Relaxed crystal structures

MnRhSn4 (I422), relaxed in r2SCAN:
{"group": "I422", "cell": {"a": 6.634, "c": 5.502}, "sites": [["Mn", "2a", 0, 0, 0], ["Rh", "2b", 0, 0, 0.5], ["Sn", "8j", 0.1601, 0.6601, 0.25]]}

TcMnSn4 (I422), relaxed in r2SCAN:
{"group": "I422", "cell": {"a": 6.656, "c": 5.464}, "sites": [["Mn", "2a", 0, 0, 0], ["Tc", "2b", 0, 0, 0.5], ["Sn", "8j", 0.1602, 0.6602, 0.25]]}

MoMnSn4 (I422), relaxed in r2SCAN:
{"group": "I422", "cell": {"a": 6.768, "c": 5.461}, "sites": [["Mn", "2a", 0, 0, 0], ["Mo", "2b", 0, 0, 0.5], ["Sn", "8j", 0.1603, 0.6603, 0.25]]}

TiMnBe4 (F-43m), relaxed in r2SCAN:
{"group": "F-43m", "cell": {"a": 6.182}, "sites": [["Mn", "4a", 0, 0, 0], ["Ti", "4c", 0.25, 0.25, 0.25], ["Be", "16e", 0.6259, 0.6259, 0.6259]]}

ZrMnBe4 (F-43m), relaxed in r2SCAN:
{"group": "F-43m", "cell": {"a": 6.408}, "sites": [["Mn", "4a", 0, 0, 0], ["Zr", "4c", 0.25, 0.25, 0.25], ["Be", "16e", 0.627, 0.627, 0.627]]}

ScMnBe4 (Cmmm), relaxed in r2SCAN:
{"group": "Cmmm", "cell": {"a": 4.451, "b": 8.626, "c": 3.633}, "sites": [["Sc", "2a", 0, 0, 0], ["Mn", "2c", 0.5, 0, 0.5], ["Be", "4i", 0, 0.3139, 0], ["Be", "4f", 0.25, 0.25, 0.5]]}

ScMnBe4 (P63mc), relaxed in r2SCAN:
{"group": "P6_3mc", "cell": {"a": 4.51, "c": 7.54}, "sites": [["Mn", "2b", "1/3", "2/3", 0.063], ["Sc", "2b", "1/3", "2/3", 0.4335], ["Be", "2a", 0, 0, -0.0072], ["Be", "6c", 0.8337, 0.1663, 0.2421]]}
